Relaxed structures: Fm-3m Yb(110) on F-43m BP(110)

2 cells of Yb(110) on 3 of BP(110), with [001] along [1-1-2]; the film is strained by +3.6% and +3.6% in the plane and −1.4% along its normal. The learned potential PET-MAD placed the film on the substrate, for up to three pairs of terminations. DFT then relaxed up to 6 Å on each side of the interface, with the rest of the substrate held and the rest of the film rigid, and the same atoms of each slab alone.

The interface (B42P42Yb14), relaxed in r2SCAN+rVV10:
98
Lattice="3.201 4.527 0 -6.4021 4.527 0 0 0 48" pbc="T T F"
P 0 1.087 7.165
P -3.201 5.614 7.165
P 0 5.614 7.165
B -1.599 2.029 7.635
B -4.801 6.556 7.635
B -1.599 6.556 7.635
B 0 0.004 8.883
P -4.801 3.427 8.906
P -1.6 3.427 8.906
P 1.601 3.427 8.906
B -3.201 4.531 8.883
B 0 4.531 8.883
P 0.001 1.128 10.503
B -1.599 2.262 10.516
P -3.2 5.655 10.503
P 0.001 5.655 10.503
B -4.801 6.789 10.516
B -1.6 6.789 10.516
B 0 0 12.11
P -4.802 3.395 12.11
P -1.601 3.395 12.11
P 1.601 3.395 12.11
B -3.201 4.527 12.11
B 0 4.527 12.11
P 0 1.132 13.71
B -1.6 2.264 13.71
B 1.6 2.263 13.71
P -3.201 5.659 13.71
P 0 5.659 13.71
B -1.601 6.79 13.71
B 0 0 15.311
P -4.802 3.395 15.311
P -1.601 3.395 15.311
P 1.601 3.395 15.311
B -3.201 4.527 15.311
B 0 4.527 15.311
P 0 1.132 16.911
B -1.6 2.264 16.911
B 1.6 2.263 16.911
P -3.201 5.659 16.911
P 0 5.659 16.911
B -1.601 6.79 16.911
B 0 0 18.512
P -4.802 3.395 18.512
P -1.601 3.395 18.512
P 1.601 3.395 18.512
B -3.201 4.527 18.512
B 0 4.527 18.512
P 0 1.132 20.112
B -1.6 2.264 20.112
B 1.6 2.263 20.112
P -3.201 5.659 20.112
P 0 5.659 20.112
B -1.601 6.79 20.112
B 0 0 21.713
P -4.802 3.395 21.713
P -1.601 3.395 21.713
P 1.601 3.395 21.713
B -3.201 4.527 21.713
B 0 4.527 21.713
P 0.007 1.139 23.323
B -1.6 2.26 23.306
B 1.605 2.276 23.325
P -3.204 5.662 23.309
P 0 5.654 23.325
B -1.602 6.786 23.314
B 0.017 0.024 24.937
P -1.604 3.382 24.906
P 1.618 3.42 24.936
B -3.208 4.507 24.89
B -0.007 4.521 24.934
P -1.61 7.916 24.92
B -1.601 2.222 26.472
P -3.217 5.655 26.5
B -1.612 6.763 26.513
P 0.03 1.18 26.55
B 1.629 2.314 26.554
P -0.011 5.636 26.564
B -3.22 4.281 27.84
P -1.613 3.345 28.067
B 0.032 0.178 28.187
P 1.644 3.534 28.173
B -0.036 4.533 28.168
P -1.73 7.918 28.159
Yb -3.963 5.719 29.57
Yb -0.146 6.526 29.995
Yb -0.134 3.018 30.229
Yb -3.324 8.614 30.79
Yb -2.175 4.522 32.672
Yb 1.235 2.05 33.004
Yb 1.189 5.511 34.263
Yb -2.012 7.774 34.263
Yb 1.187 2.114 36.255
Yb -2.014 4.377 36.255
Yb 1.182 5.507 38.161
Yb -2.019 7.771 38.161
Yb 1.181 2.113 40.051
Yb -2.02 4.377 40.051

The strained slab of Fm-3m Yb(110) alone (Yb14), relaxed in r2SCAN+rVV10:
14
Lattice="3.201 4.527 0 -6.4021 4.527 0 0 0 25.6" pbc="T T F"
Yb 1.107 2.284 7.472
Yb -2.094 4.548 7.472
Yb 1.107 5.679 9.225
Yb -2.094 7.943 9.225
Yb 1.109 2.284 11.027
Yb -2.092 4.547 11.027
Yb 1.111 5.679 12.783
Yb -2.09 7.942 12.783
Yb 1.109 2.282 14.775
Yb -2.092 4.545 14.775
Yb 1.104 5.675 16.681
Yb -2.097 7.939 16.681
Yb 1.103 2.281 18.571
Yb -2.098 4.544 18.571
